Relaxed structures from a DFT study of interstitial H in amorphous Ga-Zn oxide (Ga:Zn = 1:1)

They can include metastable forms and reference structures, such as a clean host or a free molecule. Learned potentials proposed many of the starting structures, and made any amorphous part.

A periodic cell (Ga36HO90Zn36, charge +1), relaxed in r2SCAN:
163
Lattice="12.5286 0 0 0 12.5286 0 0 0 12.5286" pbc="T T T"
O 8.822 10.09 0.046
Zn 9.082 4.47 0.088
O 2.339 2.541 0.252
O 1.511 8.662 0.307
Ga 2.845 7.335 0.448
O 4.332 0.504 0.466
O 7.365 1.045 0.459
Ga 11.8 3.038 0.558
O 3.329 5.388 0.558
O 9.969 2.891 0.756
O 4.337 8.478 0.762
O 5.593 3.825 1.04
O 12.513 4.785 1.038
O 12.089 10.498 1.004
O 11.391 7.614 1.115
Ga 6.884 6.492 1.379
Zn 9.056 1.427 1.644
O 7.934 7.948 1.616
Ga 0.243 8.836 1.598
Ga 7.863 9.79 1.596
Zn 6.279 2.235 1.733
O 8.391 5.395 1.74
Zn 11.982 12.297 1.85
O 12.373 1.909 1.889
Zn 9.699 7.214 2.038
Ga 4.269 4.659 2.093
Ga 4.367 9.704 2.106
O 6.116 10.326 2.075
O 10.011 12.392 2.067
O 2.013 6.935 2.231
Zn 1.752 2.273 2.269
Zn 4.135 0.205 2.442
Ga 1.211 5.294 2.409
O 3.211 11.048 2.388
O 5.429 6.239 2.492
O 2.543 4.072 2.732
O 5.966 0.735 2.941
O 7.922 2.586 2.971
Ga 8.537 4.322 3.31
O 8.516 10.239 3.258
O 3.035 1.416 3.411
Zn 11.216 2.666 3.445
O 0.716 9.112 3.382
O 0.439 12.166 3.506
O 5.094 3.75 3.634
O 10.303 4.297 3.657
Zn 1.811 10.89 3.716
Zn 6.534 11.367 3.653
O 10.343 7.548 3.818
O 4.061 8.766 3.754
Ga 9.622 11.81 3.785
Ga 5.271 7.435 3.854
Zn 2.095 7.805 3.972
O 0.459 5.39 4.114
Ga 7.013 1.546 4.346
O 10.57 0.965 4.503
O 0.353 2.502 4.53
Ga 3.9 2.565 4.516
H 7.385 6.985 4.48
O 6.97 7.895 4.51
Zn 11.682 8.95 4.491
O 7.611 5.3 4.626
Zn 11.112 5.885 4.603
Zn 9.023 8.862 4.57
O 7.974 12.439 4.601
Ga 12.431 0.739 4.826
Ga 5.836 4.81 4.941
O 10.509 10.497 4.857
O 4.691 6.276 5.142
Ga 1.169 4.02 5.165
O 5.322 1.69 5.416
O 5.577 11.188 5.364
Zn 4.192 9.858 5.533
O 2.421 10.56 5.533
O 2.917 3.669 5.568
O 7.814 2.434 5.84
O 2.252 7.599 5.89
Zn 9.532 1.602 6.108
O 11.957 7.941 6.158
Zn 4.596 0.053 6.285
O 10.482 5.48 6.438
O 8.964 7.909 6.357
Zn 7.447 11.726 6.427
Zn 8.598 5.79 6.492
O 12.509 12.487 6.505
O 5.62 4.072 6.563
Ga 3.804 6.976 6.64
Zn 6.905 8.174 6.562
Zn 10.83 11.237 6.601
O 2.817 0.501 6.782
O 0.808 4.388 6.945
O 4.821 8.521 6.896
Ga 1.619 11.503 6.916
Ga 6.34 2.385 6.996
O 10.877 2.548 7.11
Ga 0.999 8.307 7.087
O 9.296 12.387 7.106
Ga 11.521 4.244 7.313
Ga 10.537 7.984 7.331
O 6.935 6.369 7.396
O 7.17 9.956 7.406
Zn 2.801 4.102 7.48
O 0.527 10.064 7.494
O 6.335 0.541 7.564
Zn 11.927 1.233 7.954
O 3.848 5.723 7.969
O 10.347 9.842 7.964
Ga 5.676 5.09 8.127
O 3.741 2.615 8.35
Ga 2.47 1.258 8.479
Zn 5.425 9.386 8.532
Ga 8.61 9.893 8.563
O 1.385 7.69 8.74
O 6.359 3.223 8.76
O 1.805 11.936 8.821
O 4.851 11.21 8.897
Zn 9.45 0.302 9.004
O 0.86 2.023 9.002
O 8.91 5.317 9.043
O 10.931 7.342 8.997
Zn 12.051 10.667 9.061
O 11.649 4.47 9.166
Ga 6.403 12.207 9.209
Zn 7.693 6.823 9.286
O 11.38 12.483 9.389
Zn 8.229 3.603 9.456
O 8.05 11.408 9.592
O 9.027 1.918 9.835
Ga 4.907 2.336 9.778
O 6.037 5.754 9.829
Ga 10.515 5.768 9.835
O 8.303 8.557 9.783
Ga 3.288 11.543 9.814
Zn 2.018 6.342 9.927
Ga 0.438 3.542 10.018
Zn 12.46 8.132 10.033
O 3.419 0.912 10.285
O 5.603 8.665 10.303
O 2 4.411 10.356
O 6.101 0.995 10.507
Zn 12.512 0.732 10.747
Ga 5.127 6.991 10.846
O 12.031 9.856 10.827
O 4.591 3.611 11.06
O 0.324 6.552 11.066
O 3.348 7.09 11.129
Zn 7.558 9.792 11.104
O 2.982 10.509 11.21
Zn 8.089 1.778 11.407
O 12.194 2.587 11.377
O 7.684 3.756 11.47
O 10.307 5.642 11.684
Zn 4.582 9.651 11.713
O 6.098 10.897 11.738
Ga 6.044 4.431 11.847
Ga 2.953 4.03 11.896
Zn 1.165 10.447 11.965
O 1.158 12.483 12.041
Ga 2.751 0.885 12.087
Ga 5.938 0.079 12.237
O 6.186 6.256 12.25
Zn 10.679 10.037 12.275
Ga 11.871 6.226 12.514

A periodic cell (Ga36HO90Zn36, charge +1), relaxed in HSE06:
163
Lattice="12.5286 0 0 0 12.5286 0 0 0 12.5286" pbc="T T T"
Zn 9.083 4.465 0.085
O 8.83 10.088 0.059
O 2.351 2.535 0.237
O 1.513 8.655 0.317
O 4.326 0.493 0.456
O 7.352 1.04 0.452
Ga 2.852 7.338 0.458
Ga 11.797 3.043 0.565
O 3.33 5.387 0.557
O 9.97 2.885 0.753
O 4.331 8.489 0.765
O 5.58 3.815 1.037
O 12.513 4.79 1.043
O 12.093 10.495 1.007
O 11.396 7.613 1.117
Ga 6.889 6.492 1.371
Zn 9.047 1.421 1.628
O 7.939 7.945 1.611
Ga 0.245 8.837 1.598
Ga 7.866 9.784 1.603
Zn 6.284 2.232 1.735
O 8.383 5.39 1.736
O 12.378 1.925 1.894
Zn 11.973 12.289 1.871
Zn 9.703 7.216 2.04
Ga 4.272 4.665 2.087
Ga 4.377 9.701 2.111
O 6.122 10.316 2.079
O 10.008 12.397 2.082
Zn 1.766 2.282 2.242
O 2.021 6.927 2.236
Zn 4.133 0.207 2.434
Ga 1.215 5.293 2.412
O 3.228 11.041 2.409
O 5.435 6.244 2.481
O 2.549 4.077 2.717
O 5.963 0.734 2.946
O 7.916 2.584 2.972
Ga 8.531 4.319 3.301
O 8.513 10.237 3.261
O 3.041 1.429 3.396
O 0.715 9.108 3.378
Zn 11.226 2.666 3.458
O 0.44 12.166 3.516
O 5.094 3.765 3.63
O 10.293 4.29 3.64
Zn 1.814 10.893 3.721
Zn 6.532 11.369 3.654
Ga 5.284 7.427 3.849
O 10.349 7.544 3.819
O 4.079 8.756 3.752
Ga 9.614 11.808 3.791
Zn 2.105 7.815 3.969
O 0.457 5.365 4.109
Ga 7.013 1.542 4.346
O 10.569 0.956 4.511
Ga 3.902 2.576 4.497
H 7.387 6.97 4.484
O 6.979 7.877 4.51
Zn 11.687 8.942 4.497
O 0.339 2.49 4.559
O 7.61 5.293 4.62
Zn 11.109 5.865 4.595
Zn 9.031 8.855 4.568
O 7.971 12.438 4.6
Ga 12.423 0.73 4.833
Ga 5.84 4.809 4.941
O 10.505 10.492 4.854
O 4.701 6.277 5.137
Ga 1.164 4.006 5.168
O 5.319 1.704 5.407
O 5.567 11.198 5.362
Zn 4.194 9.856 5.529
O 2.429 10.573 5.54
O 2.914 3.668 5.551
O 7.809 2.422 5.84
O 2.257 7.609 5.895
Zn 9.533 1.601 6.118
O 11.96 7.957 6.176
Zn 4.588 0.072 6.273
O 10.488 5.456 6.428
O 8.974 7.911 6.365
Zn 7.431 11.735 6.43
Zn 8.61 5.798 6.486
O 12.504 12.476 6.507
O 5.633 4.076 6.561
Ga 3.812 6.98 6.629
Zn 6.909 8.168 6.559
Zn 10.808 11.242 6.596
O 2.811 0.501 6.796
O 0.809 4.369 6.944
O 4.826 8.519 6.892
Ga 1.618 11.503 6.921
Ga 6.338 2.388 6.99
O 10.875 2.545 7.129
Ga 1.005 8.307 7.096
O 9.283 12.388 7.111
Ga 11.525 4.237 7.317
Ga 10.541 8.005 7.34
O 6.948 6.369 7.399
O 7.17 9.953 7.4
Zn 2.819 4.102 7.459
O 0.548 10.061 7.513
O 6.318 0.549 7.565
O 3.863 5.722 7.944
Zn 11.942 1.232 7.952
O 10.339 9.853 7.969
Ga 5.683 5.1 8.121
O 3.733 2.616 8.358
Ga 2.469 1.258 8.487
Zn 5.423 9.389 8.53
Ga 8.601 9.898 8.558
O 1.377 7.681 8.742
O 6.354 3.225 8.752
O 1.808 11.939 8.822
O 4.85 11.209 8.906
Zn 9.451 0.299 9.011
O 0.864 2.024 9.017
O 10.915 7.344 8.998
O 8.917 5.317 9.059
Zn 12.059 10.683 9.066
O 11.659 4.478 9.165
Ga 6.392 12.214 9.205
Zn 7.699 6.82 9.293
O 11.379 12.492 9.392
Zn 8.221 3.606 9.457
O 8.036 11.411 9.583
O 9.005 1.914 9.83
Ga 4.908 2.347 9.771
O 6.032 5.759 9.823
Ga 10.522 5.767 9.839
O 8.287 8.57 9.777
Ga 3.286 11.544 9.811
Ga 0.439 3.547 10.023
Zn 2.003 6.354 9.958
Zn 12.448 8.126 10.026
O 3.421 0.907 10.278
O 5.586 8.654 10.294
O 1.991 4.417 10.373
O 6.089 0.995 10.503
Zn 12.515 0.751 10.746
Ga 5.125 6.985 10.843
O 12.034 9.854 10.822
O 4.593 3.614 11.057
O 0.303 6.555 11.069
O 3.352 7.085 11.143
Zn 7.576 9.816 11.107
O 2.985 10.511 11.203
Zn 8.057 1.786 11.395
O 12.196 2.601 11.385
O 7.673 3.759 11.475
O 10.31 5.64 11.685
Zn 4.583 9.646 11.701
O 6.098 10.898 11.738
Ga 2.958 4.031 11.896
Ga 6.037 4.428 11.855
Zn 1.169 10.441 11.961
O 1.166 12.485 12.024
Ga 2.754 0.881 12.074
Ga 5.929 0.075 12.229
O 6.184 6.25 12.247
Zn 10.69 10.035 12.275
Ga 11.867 6.224 12.52

A periodic cell (Ga36HO90Zn36, net moment 1 μB), relaxed in r2SCAN:
163
Lattice="12.5286 0 0 0 12.5286 0 0 0 12.5286" pbc="T T T"
Zn 9.083 4.521 0.109
O 8.847 10.032 0.056
O 2.335 2.548 0.276
O 1.556 8.74 0.289
Ga 2.808 7.346 0.368
O 4.37 0.532 0.478
O 7.395 1.085 0.481
Ga 11.739 2.989 0.54
O 9.881 2.78 0.596
O 3.343 5.422 0.582
O 4.32 8.453 0.764
O 12.418 4.734 1.038
O 5.589 3.838 1.083
O 11.386 7.627 1.078
O 12.116 10.438 1.068
Ga 6.883 6.476 1.438
Ga 0.324 8.748 1.635
Ga 7.874 9.771 1.602
O 7.947 7.923 1.665
Zn 9.037 1.399 1.75
Zn 6.253 2.221 1.758
O 8.396 5.365 1.763
O 12.334 1.91 1.893
Zn 11.994 12.24 1.878
Zn 9.723 7.198 2.017
Ga 4.27 4.7 2.133
O 1.707 6.969 2.067
Ga 4.362 9.642 2.149
O 6.122 10.261 2.118
O 10.033 12.383 2.09
Zn 1.726 2.258 2.286
Ga 1.123 5.256 2.392
O 3.228 11.016 2.418
Zn 4.158 0.163 2.454
O 5.453 6.269 2.576
O 2.506 4.096 2.713
O 5.984 0.696 2.952
O 7.921 2.555 2.996
O 8.614 10.184 3.231
Ga 8.53 4.293 3.343
O 3.071 1.439 3.373
O 0.738 9.05 3.445
Zn 11.225 2.63 3.486
O 0.516 12.191 3.492
O 10.309 4.263 3.617
O 5.071 3.787 3.661
Zn 1.809 10.827 3.743
Zn 6.551 11.239 3.721
O 10.322 7.501 3.819
O 4.012 8.691 3.764
Ga 9.642 11.74 3.793
Ga 5.421 7.509 3.948
Zn 2.11 7.69 3.944
H 2.958 6.152 3.999
O 0.413 5.341 4.113
Ga 7.012 1.476 4.363
O 10.578 0.961 4.521
O 0.378 2.46 4.534
Ga 3.908 2.564 4.517
Zn 8.778 8.591 4.453
Zn 11.609 8.934 4.491
Zn 11.085 5.848 4.617
O 6.841 8.36 4.622
O 7.98 12.366 4.613
O 7.631 5.224 4.663
Ga 12.434 0.691 4.837
O 10.653 10.576 4.848
Ga 5.855 4.831 4.965
Ga 1.156 3.993 5.17
O 4.794 6.336 5.236
O 5.313 1.681 5.42
O 5.547 11.19 5.401
Zn 4.195 9.814 5.537
O 2.912 3.67 5.559
O 2.436 10.571 5.565
O 7.808 2.375 5.848
O 2.243 7.593 5.919
Zn 9.535 1.572 6.128
O 11.943 7.933 6.171
Zn 4.567 0.047 6.289
O 10.461 5.451 6.444
Zn 8.555 5.836 6.399
O 8.959 7.873 6.392
Zn 7.433 11.697 6.455
O 12.518 12.479 6.53
O 5.607 4.063 6.578
Zn 6.861 8.189 6.553
Zn 10.815 11.22 6.622
Ga 3.796 6.992 6.686
O 2.801 0.518 6.793
O 0.8 4.361 6.948
Ga 1.621 11.493 6.946
Ga 6.332 2.38 7.001
O 4.746 8.552 7
O 10.869 2.534 7.136
Ga 0.984 8.302 7.094
O 9.292 12.375 7.146
Ga 11.51 4.232 7.323
Ga 10.529 7.961 7.346
O 6.91 6.381 7.417
Zn 2.813 4.089 7.467
O 7.154 9.958 7.463
O 0.537 10.054 7.538
O 6.337 0.541 7.572
Zn 11.921 1.213 7.967
O 3.828 5.708 7.996
O 10.344 9.825 7.985
Ga 5.672 5.095 8.144
O 3.741 2.616 8.368
Ga 2.469 1.261 8.494
Zn 5.432 9.39 8.593
Ga 8.608 9.878 8.588
O 1.371 7.652 8.74
O 6.35 3.224 8.771
O 1.828 11.937 8.843
O 4.87 11.219 8.94
Zn 9.447 0.296 9.047
O 0.855 2.015 9.01
O 10.946 7.323 9.021
O 8.883 5.278 9.062
Zn 12.018 10.626 9.087
O 11.669 4.482 9.176
Ga 6.424 12.222 9.221
Zn 7.696 6.816 9.262
O 11.387 12.461 9.406
Zn 8.188 3.561 9.493
O 8.059 11.4 9.624
Ga 4.907 2.339 9.801
Ga 10.478 5.745 9.816
O 8.315 8.536 9.802
Ga 3.312 11.566 9.843
O 9.068 1.917 9.891
O 6.034 5.763 9.853
Zn 2.067 6.302 9.879
Ga 0.442 3.53 10.03
Zn 12.491 8.097 10.068
O 3.401 0.937 10.311
O 2.004 4.391 10.383
O 5.638 8.699 10.382
O 6.081 0.997 10.498
Zn 0.007 0.707 10.746
Ga 5.168 7.012 10.891
O 12.042 9.827 10.853
O 4.596 3.613 11.092
O 3.374 7.072 11.092
Zn 7.561 9.784 11.122
O 0.453 6.582 11.162
O 3.015 10.563 11.263
O 12.188 2.561 11.37
O 7.694 3.785 11.496
Zn 8.417 1.887 11.616
O 10.331 5.635 11.671
Zn 4.613 9.708 11.783
O 6.146 10.922 11.82
Ga 2.962 4.04 11.932
Ga 6.048 4.427 11.883
Zn 1.169 10.48 11.994
Ga 2.772 0.891 12.12
O 1.163 12.499 12.081
Ga 5.989 0.137 12.218
O 6.199 6.252 12.295
Zn 10.718 9.942 12.347
Ga 11.887 6.214 12.509

A periodic cell (Ga36HO90Zn36, net moment 1 μB), relaxed in HSE06:
163
Lattice="12.5286 0 0 0 12.5286 0 0 0 12.5286" pbc="T T T"
Zn 9.082 4.526 0.11
O 8.845 10.04 0.062
O 2.348 2.54 0.26
O 1.55 8.726 0.306
Ga 2.819 7.349 0.399
O 4.37 0.523 0.464
O 7.39 1.082 0.469
Ga 11.741 3 0.546
O 9.883 2.778 0.593
O 3.35 5.413 0.578
O 4.318 8.468 0.77
O 12.432 4.741 1.044
O 5.583 3.825 1.079
O 11.399 7.615 1.097
O 12.106 10.447 1.054
Ga 6.886 6.479 1.428
O 7.954 7.921 1.647
Ga 0.308 8.771 1.63
Ga 7.878 9.767 1.607
Zn 9.025 1.393 1.744
Zn 6.265 2.214 1.754
O 8.386 5.363 1.762
O 12.337 1.929 1.897
Zn 11.982 12.235 1.895
Zn 9.726 7.203 2.024
Ga 4.277 4.7 2.124
O 1.769 6.956 2.101
O 6.13 10.256 2.119
O 10.028 12.388 2.106
Ga 4.374 9.643 2.156
Zn 1.742 2.269 2.257
Zn 4.155 0.171 2.44
Ga 1.142 5.264 2.399
O 3.246 11.012 2.436
O 5.458 6.273 2.563
O 2.519 4.098 2.703
O 5.982 0.697 2.956
O 7.918 2.553 2.997
O 8.612 10.182 3.231
Ga 8.524 4.29 3.336
O 3.074 1.447 3.36
O 0.72 9.064 3.43
Zn 11.237 2.635 3.5
O 0.506 12.191 3.501
O 10.301 4.259 3.599
O 5.073 3.796 3.657
Zn 1.811 10.839 3.744
Zn 6.546 11.253 3.715
O 10.32 7.498 3.826
O 4.026 8.684 3.764
Ga 9.633 11.739 3.8
Ga 5.426 7.497 3.943
Zn 2.122 7.735 3.948
O 0.417 5.319 4.109
H 2.987 6.058 4.077
Ga 7.01 1.477 4.363
O 10.575 0.959 4.528
Ga 3.909 2.573 4.498
Zn 8.781 8.593 4.459
Zn 11.608 8.931 4.499
O 0.367 2.449 4.562
Zn 11.086 5.831 4.608
O 6.848 8.33 4.618
O 7.977 12.368 4.611
O 7.629 5.209 4.661
Ga 12.423 0.685 4.844
O 10.638 10.572 4.849
Ga 5.856 4.827 4.965
Ga 1.151 3.98 5.176
O 4.785 6.327 5.22
O 5.309 1.693 5.411
O 5.541 11.198 5.395
O 2.909 3.666 5.545
Zn 4.198 9.816 5.536
O 2.44 10.579 5.566
O 7.802 2.365 5.848
O 2.245 7.593 5.921
Zn 9.536 1.573 6.138
O 11.945 7.947 6.188
Zn 4.566 0.064 6.282
O 10.465 5.426 6.432
Zn 8.564 5.841 6.389
O 8.967 7.875 6.401
Zn 6.864 8.185 6.55
Zn 7.421 11.705 6.456
O 12.514 12.469 6.531
O 5.615 4.066 6.576
Zn 10.795 11.227 6.618
Ga 3.801 6.994 6.675
O 2.799 0.512 6.807
O 0.799 4.342 6.949
Ga 1.621 11.492 6.947
Ga 6.329 2.383 6.994
O 4.751 8.546 6.992
Ga 0.991 8.299 7.101
O 10.867 2.531 7.153
O 9.28 12.377 7.15
Ga 11.512 4.225 7.328
O 6.92 6.378 7.417
Ga 10.53 7.981 7.354
Zn 2.829 4.089 7.451
O 0.556 10.049 7.549
O 7.154 9.956 7.457
O 6.319 0.547 7.57
Zn 11.936 1.213 7.967
O 3.843 5.708 7.971
O 10.337 9.835 7.99
Ga 5.678 5.104 8.137
O 3.731 2.615 8.376
Ga 2.468 1.258 8.501
Zn 5.429 9.391 8.59
Ga 8.599 9.882 8.583
O 1.364 7.645 8.742
O 6.344 3.227 8.761
O 1.826 11.938 8.841
O 4.865 11.216 8.94
O 0.859 2.014 9.026
O 10.927 7.322 9.02
Zn 9.445 0.292 9.055
O 8.889 5.276 9.089
Zn 12.029 10.645 9.085
O 11.675 4.487 9.177
Ga 6.411 12.224 9.214
Zn 7.7 6.81 9.269
O 11.385 12.47 9.409
Zn 8.177 3.561 9.499
O 8.044 11.402 9.611
Ga 4.909 2.346 9.792
Ga 10.486 5.743 9.825
O 6.026 5.768 9.847
O 8.3 8.547 9.794
Ga 3.306 11.562 9.836
O 9.048 1.911 9.89
Zn 2.049 6.322 9.92
Ga 0.444 3.535 10.034
Zn 12.472 8.093 10.056
O 3.401 0.927 10.301
O 1.996 4.399 10.399
O 5.624 8.685 10.374
O 6.066 0.996 10.485
Zn 0.015 0.727 10.744
O 12.043 9.828 10.842
Ga 5.16 7.005 10.89
O 4.599 3.611 11.089
O 3.374 7.072 11.119
Zn 7.567 9.801 11.122
O 0.42 6.582 11.155
O 3.013 10.55 11.243
O 12.189 2.576 11.378
O 7.689 3.791 11.504
Zn 8.438 1.909 11.629
O 10.338 5.635 11.679
Zn 4.612 9.703 11.769
O 6.14 10.927 11.809
Ga 2.967 4.038 11.929
Ga 6.043 4.421 11.891
Zn 1.174 10.467 11.983
Ga 2.777 0.886 12.104
O 1.176 12.496 12.061
Ga 5.986 0.139 12.201
O 6.195 6.244 12.292
Zn 10.715 9.964 12.323
Ga 11.888 6.213 12.52

A periodic cell (Ga36HO90Zn36, charge -1), relaxed in r2SCAN:
163
Lattice="12.5286 0 0 0 12.5286 0 0 0 12.5286" pbc="T T T"
Zn 9.121 4.526 0.12
Ga 12.033 6.237 0.111
O 8.839 10.042 0.071
O 2.329 2.551 0.269
Ga 2.746 7.349 0.323
O 1.689 8.902 0.375
O 4.368 0.543 0.486
O 7.369 1.082 0.497
Ga 11.692 2.927 0.537
O 9.832 2.715 0.587
O 3.369 5.453 0.612
O 4.322 8.409 0.783
O 11.244 7.834 0.886
O 5.54 3.832 1.13
O 12.288 4.604 1.108
O 12.122 10.454 1.08
O 1.078 6.758 1.336
Ga 6.879 6.471 1.456
Ga 0.321 8.729 1.582
Ga 7.866 9.778 1.608
O 7.927 7.928 1.667
Zn 8.991 1.36 1.774
Zn 6.214 2.211 1.777
O 8.39 5.356 1.773
O 12.31 1.818 1.877
Zn 9.723 7.238 1.949
Zn 11.982 12.23 1.882
Ga 4.361 9.628 2.149
O 6.118 10.283 2.106
O 10.011 12.365 2.112
Ga 4.225 4.748 2.192
Zn 1.702 2.249 2.276
Ga 1.1 5.258 2.385
O 3.225 11.006 2.407
Zn 4.144 0.151 2.463
O 5.486 6.261 2.624
O 2.452 4.065 2.685
O 5.968 0.685 2.976
O 7.891 2.547 3.005
H 2.809 6.473 3.183
O 8.606 10.172 3.243
Ga 8.514 4.282 3.344
O 3.059 1.431 3.377
O 0.793 8.918 3.402
Zn 11.223 2.598 3.461
O 0.508 12.125 3.512
O 5.03 3.806 3.689
O 10.284 4.209 3.661
Zn 1.813 10.763 3.728
Zn 6.551 11.226 3.733
O 10.348 7.475 3.763
O 4.094 8.778 3.821
Ga 9.65 11.715 3.809
Ga 5.426 7.52 3.976
Zn 2.204 7.652 4.036
O 0.401 5.348 4.108
Ga 7.012 1.467 4.379
Zn 8.805 8.57 4.437
O 10.595 0.936 4.531
O 0.385 2.451 4.504
Ga 3.9 2.548 4.526
Zn 11.65 8.894 4.46
Zn 11.072 5.818 4.596
O 6.874 8.342 4.638
O 7.99 12.359 4.619
O 7.623 5.209 4.671
Ga 12.456 0.679 4.825
O 10.673 10.533 4.842
Ga 5.837 4.85 4.975
Ga 1.151 3.996 5.151
O 4.811 6.361 5.276
O 5.323 1.695 5.434
O 5.584 11.207 5.436
O 2.899 3.654 5.563
Zn 4.223 9.838 5.578
O 2.445 10.569 5.567
O 7.827 2.368 5.855
O 2.272 7.608 5.983
Zn 9.557 1.568 6.127
O 11.965 7.943 6.17
Zn 4.603 0.063 6.326
O 10.467 5.467 6.447
Zn 8.562 5.839 6.369
O 8.985 7.869 6.363
Zn 7.456 11.692 6.468
O 0.01 12.493 6.528
O 5.626 4.075 6.593
Zn 6.892 8.185 6.568
Zn 10.848 11.196 6.615
Ga 3.826 7.009 6.728
O 2.825 0.533 6.789
O 0.796 4.368 6.932
Ga 1.637 11.507 6.942
Ga 6.36 2.4 7.014
O 4.783 8.566 7.036
O 10.873 2.549 7.142
Ga 0.994 8.324 7.11
O 9.321 12.364 7.14
Ga 11.511 4.251 7.344
Ga 10.54 7.938 7.336
O 6.969 6.374 7.446
Zn 2.821 4.106 7.457
O 7.184 9.954 7.479
O 0.532 10.078 7.534
O 6.365 0.561 7.585
Zn 11.942 1.229 7.957
O 3.849 5.704 8.014
O 10.356 9.816 7.987
Ga 5.7 5.108 8.159
O 3.757 2.639 8.373
Ga 2.49 1.277 8.493
Zn 5.473 9.39 8.632
Ga 8.632 9.884 8.612
O 6.377 3.244 8.789
O 1.379 7.686 8.758
O 1.858 11.948 8.832
O 4.9 11.233 8.919
Zn 9.459 0.312 9.039
O 0.874 2.026 9.005
O 10.94 7.329 9.015
Zn 12.013 10.624 9.096
O 11.69 4.477 9.191
O 8.961 5.297 9.199
Ga 6.447 12.24 9.234
Zn 7.75 6.801 9.309
O 11.397 12.467 9.384
Zn 8.216 3.593 9.545
O 8.078 11.415 9.632
Ga 4.923 2.365 9.809
O 8.309 8.553 9.827
Ga 3.346 11.578 9.829
O 9.041 1.909 9.902
O 6.048 5.791 9.858
Ga 10.588 5.776 9.939
Zn 1.994 6.291 9.891
Ga 0.445 3.516 10.06
Zn 12.469 8.131 10.053
O 3.42 0.952 10.303
O 1.997 4.39 10.431
O 5.619 8.688 10.417
O 6.082 1.01 10.506
Zn 0.005 0.69 10.735
Ga 5.147 6.995 10.91
O 12.058 9.839 10.866
O 0.3 6.523 11.043
O 4.603 3.63 11.11
O 3.339 7.055 11.079
Zn 7.559 9.794 11.147
O 3.035 10.586 11.245
O 12.154 2.522 11.36
O 7.691 3.782 11.546
Zn 8.44 1.893 11.652
O 10.403 5.637 11.782
Zn 4.595 9.697 11.813
O 6.124 10.931 11.796
Ga 2.976 4.058 11.973
Ga 6.047 4.408 11.953
Zn 1.173 10.532 12.002
Ga 2.784 0.907 12.107
O 1.18 12.521 12.061
Ga 5.98 0.139 12.221
O 6.184 6.24 12.317
Zn 10.727 9.774 12.408
